Relaxed point defects in Be2SnGeP4 (I-4)

Each is one defect in a periodic cell, named by the atoms that it adds and removes. Nearby atoms may have rearranged, and its site needn't be the most stable one. Unless it was free, the lattice is the bulk crystal's, which may come from another functional.

Be in place of one P atom (Be13Ge6P23Sn6, charge -2, atomic moments summing to 0.5 μB), loosely relaxed in r2SCAN:
48
Lattice="2.6484 -7.9452 -5.3221 2.6484 7.9452 -5.3221 7.9452 -2.6484 5.3221" pbc="T T T"
Be 5.327 -2.613 -7.979
Be 5.224 2.687 -7.961
P 3.931 -3.772 -6.73
P 6.746 -1.534 -6.674
P 3.907 1.544 -6.676
Be 7.945 -2.673 -5.309
Sn 5.323 -0.013 -5.331
Sn 5.112 -5.421 -5.19
P 6.799 -3.918 -3.965
P 12.197 -3.8 -3.962
P 3.768 -1.401 -3.951
Be 3.704 -6.787 -3.887
P 9.084 -1.401 -3.932
P 6.82 1.422 -3.939
P 3.785 3.915 -3.941
Ge 5.192 -7.868 -2.735
Be 7.916 -5.306 -2.676
Ge 5.304 -2.668 -2.694
Ge 10.631 -2.626 -2.667
Be 2.657 0.015 -2.666
Be 7.952 0.012 -2.666
Ge 5.285 2.652 -2.64
P 6.556 -6.437 -1.384
P 4.032 -4.168 -1.397
P 9.355 -4.167 -1.41
P 1.237 -1.077 -1.37
P 6.534 -1.122 -1.403
P 4.014 1.166 -1.372
P 9.34 1.165 -1.372
P 6.565 4.17 -1.377
Sn 7.95 -7.933 -0.006
Be 5.31 -5.3 -0.035
Be 10.609 -5.31 -0.039
Sn 2.657 -2.602 0
Sn 7.951 -2.634 -0.022
Be 5.261 -0.012 -0.034
Be 10.588 0.02 0
Sn 7.954 2.68 0.074
P 9.476 -6.541 1.386
P 6.417 -4.04 1.36
P 4.156 -1.222 1.4
P 9.455 -1.223 1.382
P 6.379 1.224 1.366
Be 5.279 -2.637 2.619
Ge 7.956 -5.266 2.652
Ge 7.92 0.026 2.663
P 6.653 -1.525 3.9
Be 7.876 -2.605 5.247

Be in place of one Ge atom (Be13Ge5P24Sn6, charge -2), relaxed in r2SCAN:
48
Lattice="2.6484 -7.9452 -5.3221 2.6484 7.9452 -5.3221 7.9452 -2.6484 5.3221" pbc="T T T"
Be 5.319 -2.687 -8.023
Ge 7.94 -0.014 -7.991
Be 5.305 2.639 -7.982
P 3.915 -3.789 -6.7
P 6.679 -1.517 -6.702
P 3.905 1.52 -6.684
Sn 5.358 -5.353 -5.377
Be 7.978 -2.674 -5.374
Be 2.66 -2.659 -5.336
Sn 5.354 0.049 -5.265
Sn 10.588 -0.008 -5.318
Be 7.921 2.596 -5.302
Be 2.67 2.689 -5.299
Sn 5.248 5.24 -5.256
P 3.786 -6.695 -3.951
P 6.815 -3.897 -3.951
P 12.104 -3.908 -3.943
P 3.784 -1.404 -3.948
P 9.063 -1.41 -3.936
P 6.762 1.479 -3.845
P 3.834 3.808 -3.844
Be 7.948 -5.31 -2.683
Ge 5.289 -2.66 -2.663
Ge 10.605 -2.642 -2.661
Be 7.931 0.033 -2.698
Be 5.299 2.648 -2.671
Be 2.69 0.006 -2.632
Ge 10.586 2.647 -2.645
Be 7.901 5.269 -2.639
P 4.13 1.186 -1.476
P 6.464 4.106 -1.474
P 9.341 -9.469 -1.391
P 6.547 -6.429 -1.388
P 4.042 -4.173 -1.365
P 9.344 -4.171 -1.385
P 1.272 -1.143 -1.376
P 6.549 -1.134 -1.39
P 9.332 1.127 -1.371
Be 5.251 0.006 -0.05
Sn 7.889 2.698 -0.058
Sn 7.94 -2.649 0.012
P 9.465 -6.542 1.388
P 6.415 -4.065 1.385
P 4.166 -1.253 1.376
P 9.475 -1.247 1.389
P 6.424 1.237 1.358
Ge 7.946 0.008 2.652
Be 7.948 -2.661 5.311

Be in place of one Ge atom (Be13Ge5P24Sn6, charge -1, atomic moments summing to 0.6 μB), loosely relaxed in r2SCAN:
48
Lattice="2.6484 -7.9452 -5.3221 2.6484 7.9452 -5.3221 7.9452 -2.6484 5.3221" pbc="T T T"
Be 5.316 -2.696 -8.003
Ge 7.946 -0.01 -7.99
P 3.911 -3.792 -6.709
P 6.689 -1.532 -6.713
P 3.904 1.521 -6.7
Sn 5.349 -5.352 -5.372
Be 2.66 -2.662 -5.33
Be 7.968 -2.677 -5.341
Sn 5.34 0.045 -5.259
Be 7.931 2.614 -5.304
Be 2.663 2.676 -5.292
Sn 5.258 5.245 -5.273
P 6.811 -3.904 -3.952
P 3.782 -1.41 -3.951
P 3.787 -6.702 -3.949
P 12.111 -3.904 -3.942
P 9.065 -1.407 -3.948
P 6.765 1.493 -3.867
P 3.837 3.799 -3.871
Be 2.66 -5.306 -2.666
Be 7.949 -5.31 -2.679
Ge 5.289 -2.66 -2.666
Ge 10.599 -2.648 -2.652
Be 7.925 0.031 -2.672
Be 2.686 0.007 -2.635
Be 5.278 2.653 -2.626
Ge 10.594 2.654 -2.645
Be 7.912 5.28 -2.644
P 4.122 1.184 -1.484
P 6.476 4.106 -1.49
P 9.342 -9.471 -1.39
P 6.548 -6.425 -1.388
P 4.045 -4.177 -1.375
P 9.341 -4.175 -1.388
P 1.273 -1.139 -1.376
P 6.542 -1.129 -1.398
P 9.328 1.131 -1.383
Sn 7.948 -7.948 -0.003
Sn 7.941 -2.647 0.005
Be 0.009 -0.012 -0.009
Be 5.25 0.011 -0.035
Sn 7.895 2.696 -0.031
P 9.464 -6.541 1.391
P 6.421 -4.06 1.386
P 4.166 -1.254 1.376
P 9.47 -1.249 1.382
P 6.421 1.235 1.36
Ge 7.946 0.001 2.65

Be in place of one Sn atom (Be13Ge6P24Sn5, charge -2), relaxed in r2SCAN:
48
Lattice="2.6484 -7.9452 -5.3221 2.6484 7.9452 -5.3221 7.9452 -2.6484 5.3221" pbc="T T T"
Be 5.344 -2.606 -7.923
Ge 7.876 -0.037 -7.906
Be 5.269 2.6 -7.922
P 3.907 -3.775 -6.69
P 6.555 -1.374 -6.532
P 4.053 1.374 -6.535
Be 7.904 -2.621 -5.361
Be 2.7 2.609 -5.358
Sn 5.314 -5.3 -5.308
Be 2.693 -2.603 -5.294
Be 5.302 -0.001 -5.33
Sn 10.592 0.011 -5.297
Be 7.895 2.592 -5.323
Sn 5.295 5.282 -5.315
P 3.933 -1.252 -4.106
P 6.665 1.252 -4.107
P 3.776 -6.701 -3.925
P 6.824 -3.882 -3.928
P 12.126 -3.895 -3.922
P 9.096 -1.431 -3.922
P 3.764 3.898 -3.917
Be 7.949 -5.297 -2.662
Ge 5.254 -2.583 -2.737
Be 2.708 -0.038 -2.736
Be 7.899 0.018 -2.741
Ge 5.329 2.581 -2.746
Ge 10.591 2.642 -2.662
Be 7.932 5.282 -2.667
Ge 10.665 -2.606 -2.585
P 9.338 -9.467 -1.378
P 6.546 -6.429 -1.385
P 9.356 -4.173 -1.379
P 4.057 -4.148 -1.403
P 1.278 -1.13 -1.407
P 6.544 -1.13 -1.397
P 4.044 1.126 -1.398
P 9.338 1.105 -1.402
P 6.519 4.146 -1.406
Sn 7.936 -2.657 -0.005
Be 0.017 -0.01 -0.011
Be 5.283 -0.013 -0.013
Sn 7.952 2.655 -0.006
P 9.491 -6.539 1.407
P 6.404 -4.076 1.377
P 4.137 -1.239 1.411
P 9.469 -1.246 1.38
P 6.424 1.24 1.378
Ge 7.952 0.002 2.665

Be in place of one Sn atom (Be13Ge6P24Sn5, charge -1, atomic moments summing to 0.6 μB), loosely relaxed in r2SCAN:
48
Lattice="2.6484 -7.9452 -5.3221 2.6484 7.9452 -5.3221 7.9452 -2.6484 5.3221" pbc="T T T"
Be 5.324 -2.604 -7.926
Ge 7.889 -0.016 -7.92
Be 5.285 2.612 -7.933
P 3.905 -3.773 -6.703
P 6.547 -1.371 -6.569
P 4.07 1.369 -6.568
Sn 5.309 -5.297 -5.315
Be 2.688 -2.602 -5.284
Be 7.903 -2.617 -5.326
Be 5.3 0.005 -5.257
Be 2.695 2.603 -5.324
Be 7.9 2.599 -5.318
Sn 5.296 5.285 -5.321
P 3.936 -1.265 -4.108
P 6.669 1.265 -4.102
P 3.776 -6.701 -3.936
P 6.816 -3.88 -3.933
P 12.123 -3.892 -3.938
P 9.1 -1.421 -3.928
P 3.771 3.891 -3.925
Be 7.949 -5.301 -2.664
Ge 5.26 -2.58 -2.724
Be 2.703 -0.036 -2.723
Be 7.905 0.007 -2.724
Ge 5.32 2.579 -2.724
Ge 10.596 2.643 -2.661
Be 7.934 5.286 -2.669
Ge 10.654 -2.623 -2.591
P 9.336 -9.47 -1.384
P 6.546 -6.421 -1.382
P 9.351 -4.18 -1.389
P 4.06 -4.147 -1.405
P 1.276 -1.129 -1.408
P 6.545 -1.124 -1.397
P 4.041 1.117 -1.398
P 9.343 1.091 -1.414
P 6.513 4.159 -1.412
Sn 7.952 -7.933 0.013
Sn 7.931 -2.663 -0.01
Be 0.018 -0.005 -0.015
Be 5.287 -0.014 -0.003
Sn 7.952 2.651 -0.003
P 9.49 -6.54 1.407
P 6.403 -4.079 1.381
P 9.464 -1.258 1.372
P 4.135 -1.239 1.409
P 6.427 1.235 1.376
Ge 7.954 -0.004 2.666

Ge in place of one Be atom (Be11Ge7P24Sn6, charge +2), loosely relaxed in r2SCAN:
48
Lattice="2.6484 -7.9452 -5.3221 2.6484 7.9452 -5.3221 7.9452 -2.6484 5.3221" pbc="T T T"
Be 5.341 -2.682 -7.969
Be 5.257 2.677 -7.963
Ge 7.983 -0.033 -7.939
P 3.895 -3.756 -6.701
P 6.687 -1.521 -6.697
P 3.9 1.521 -6.703
Sn 5.355 -5.242 -5.357
Be 7.939 -2.653 -5.335
Sn 5.292 0.003 -5.307
Sn 10.555 0.042 -5.279
Be 7.934 2.633 -5.341
Sn 5.341 5.244 -5.284
P 3.854 -6.615 -3.867
P 12.037 -3.973 -3.864
P 6.831 -3.876 -3.921
P 3.768 -1.408 -3.939
P 9.049 -1.409 -3.945
P 6.818 1.405 -3.939
P 3.763 3.875 -3.943
Be 7.951 -5.292 -2.67
Ge 5.293 -2.635 -2.662
Be 2.683 0.034 -2.693
Be 7.93 -0.006 -2.674
Ge 5.294 2.639 -2.672
Ge 10.543 2.614 -2.703
Be 7.91 5.245 -2.697
Ge 10.542 -2.611 -2.624
P 9.264 -9.394 -1.462
P 1.327 -1.2 -1.458
P 6.553 -6.41 -1.387
P 4.057 -4.18 -1.396
P 9.329 -4.168 -1.375
P 6.546 -1.126 -1.385
P 4.055 1.121 -1.381
P 9.34 1.108 -1.39
P 6.527 4.174 -1.392
Be 10.588 -5.281 -0.012
Sn 7.934 -2.641 0.005
Be 5.301 -0.011 -0.017
Be 10.592 -0.009 -0.018
Sn 7.896 2.61 -0.049
P 9.476 -6.528 1.382
P 6.406 -4.059 1.367
P 4.181 -1.241 1.385
P 9.471 -1.243 1.38
P 6.405 1.241 1.383
Ge 7.983 0.046 2.618
Ge 7.944 -2.647 5.316

Sn in place of one Be atom (Be11Ge6P24Sn7, charge +2), relaxed in r2SCAN:
48
Lattice="2.6484 -7.9452 -5.3221 2.6484 7.9452 -5.3221 7.9452 -2.6484 5.3221" pbc="T T T"
Be 5.287 -2.661 -8
Sn 5.295 2.644 -7.977
Ge 7.997 -0.048 -7.95
P 3.894 -3.773 -6.719
P 6.691 -1.546 -6.718
P 3.734 1.345 -6.545
Sn 5.369 -5.247 -5.393
Be 2.69 -2.604 -5.386
Sn 10.523 -0.058 -5.383
Be 7.949 -2.665 -5.345
Sn 5.35 -0.07 -5.254
Be 7.995 2.611 -5.278
Sn 5.245 5.366 -5.236
P 3.924 -6.856 -4.11
P 6.835 -3.892 -3.929
P 12.113 -3.906 -3.949
P 3.767 -1.421 -3.913
P 9.044 -1.413 -3.936
P 6.829 1.41 -3.929
P 3.769 3.875 -3.927
Be 7.944 -5.318 -2.675
Ge 10.532 -2.722 -2.716
Ge 5.366 -2.582 -2.679
Be 2.659 0.014 -2.668
Be 7.958 0.009 -2.664
Ge 5.31 2.65 -2.662
Be 7.936 5.289 -2.671
Ge 10.527 2.696 -2.623
P 9.336 -9.473 -1.403
P 6.533 -6.412 -1.396
P 9.313 -4.185 -1.389
P 1.257 -1.12 -1.403
P 6.581 -1.095 -1.369
P 4.072 1.119 -1.401
P 9.337 1.126 -1.379
P 6.551 4.168 -1.39
P 4.202 -4.004 -1.21
Be 10.54 5.242 -0.07
Sn 7.953 -2.639 0.009
Be 5.31 0.01 -0.013
Be 10.535 0.027 0.042
Sn 7.927 2.643 -0.001
P 9.305 -6.391 1.221
P 6.415 -4.031 1.39
P 4.206 -1.233 1.394
P 9.452 -1.241 1.41
P 6.419 1.24 1.386
Ge 7.93 0.005 2.661
